Relaxed crystal structures

CoOs3As8 (P2/m), relaxed in r2SCAN:
{"group": "P2/m", "cell": {"a": 5.345, "b": 3.048, "c": 12.266, "beta": 90.04}, "sites": [["Co", "1a", 0, 0, 0], ["Os", "1c", 0, 0, 0.5], ["Os", "2n", 0.4964, 0.5, 0.2455], ["As", "2m", 0.1715, 0, 0.8231], ["As", "2m", 0.1685, 0, 0.3144], ["As", "2n", 0.313, 0.5, 0.0619], ["As", "2n", 0.3299, 0.5, 0.5684]]}

OsAsP (Pmn21), relaxed in r2SCAN:
{"group": "Pmn2_1", "cell": {"a": 2.988, "b": 6.068, "c": 5.26}, "sites": [["Os", "2a", 0, 0.7639, 0], ["P", "2a", 0, 0.1157, 0.1805], ["As", "2a", 0, 0.3778, 0.8462]]}

Fe2OsAs6 (Pnnm), relaxed in r2SCAN:
{"group": "Pnnm", "cell": {"a": 5.313, "b": 6.063, "c": 8.8}, "sites": [["Os", "2a", 0, 0, 0], ["Fe", "4e", 0, 0, 0.332], ["As", "4g", 0.1831, 0.3699, 0], ["As", "8h", 0.1723, 0.3617, 0.3272]]}

FeOsAs4 (P21212), relaxed in r2SCAN:
{"group": "P2_12_12", "cell": {"a": 5.345, "b": 6.112, "c": 5.922}, "sites": [["Os", "2a", 0, 0, 0.1287], ["Fe", "2a", 0, 0, 0.6223], ["As", "4c", 0.1766, 0.368, 0.1343], ["As", "4c", 0.1725, 0.3625, 0.6159]]}

FeOs2As6 (Pnnm), relaxed in r2SCAN:
{"group": "Pnnm", "cell": {"a": 5.37, "b": 6.142, "c": 8.971}, "sites": [["Fe", "2a", 0, 0, 0], ["Os", "4e", 0, 0, 0.3348], ["As", "4g", 0.1666, 0.3606, 0], ["As", "8h", 0.1767, 0.368, 0.3389]]}

Fe2OsAs6 (Pnnm), relaxed in r2SCAN:
{"group": "Pnnm", "cell": {"a": 15.917, "b": 6.054, "c": 2.944}, "sites": [["Os", "2a", 0, 0, 0], ["Fe", "4g", 0.3316, 0.0001, 0], ["As", "4g", 0.0615, 0.3705, 0], ["As", "4g", 0.3876, 0.3593, 0], ["As", "4g", 0.7268, 0.3633, 0]]}

OsGa2As6 (P-1), relaxed in r2SCAN:
{"group": "P-1", "cell": {"a": 5.284, "b": 5.958, "c": 6.572, "alpha": 85.02, "beta": 68.36, "gamma": 71.15}, "sites": [["Os", "1a", 0, 0, 0], ["Ga", "2i", 0.2347, 0.3622, 0.4327], ["As", "2i", 0.1586, 0.0282, 0.3056], ["As", "2i", 0.3352, 0.2183, 0.7665], ["As", "2i", 0.6358, 0.4045, 0.1217]]}

OsSn4As4 (P1), relaxed in r2SCAN:
{"group": "P1", "cell": {"a": 5.624, "b": 6.333, "c": 6.982, "alpha": 85.54, "beta": 68.88, "gamma": 70.71}, "sites": [["Os", "1a", 0, 0, 0], ["As", "1a", 0.2407, 0.3746, 0.4349], ["Sn", "1a", 0.7552, 0.6686, 0.5741], ["Sn", "1a", 0.1589, 0.0326, 0.3051], ["Sn", "1a", 0.323, 0.2257, 0.7826], ["Sn", "1a", 0.6596, 0.4117, 0.109], ["As", "1a", 0.8515, 1.0001, 0.7], ["As", "1a", 0.6851, 0.7968, 0.2226], ["As", "1a", 0.3454, 0.6181, 0.8896]]}

K2OsAs2 (Ibam), relaxed in r2SCAN:
{"group": "Ibam", "cell": {"a": 7.228, "b": 13.315, "c": 6.063}, "sites": [["Os", "4a", 0, 0, 0.25], ["As", "8j", 0.1792, 0.0988, 0], ["K", "8j", 0.1589, 0.3522, 0]]}

RuOsAs4 (P2/m), relaxed in r2SCAN:
{"group": "P2/m", "cell": {"a": 5.427, "b": 3.023, "c": 6.206, "beta": 90.07}, "sites": [["Os", "1a", 0, 0, 0], ["Ru", "1h", 0.5, 0.5, 0.5], ["As", "2m", 0.1712, 0, 0.3669], ["As", "2n", 0.6707, 0.5, 0.1338]]}
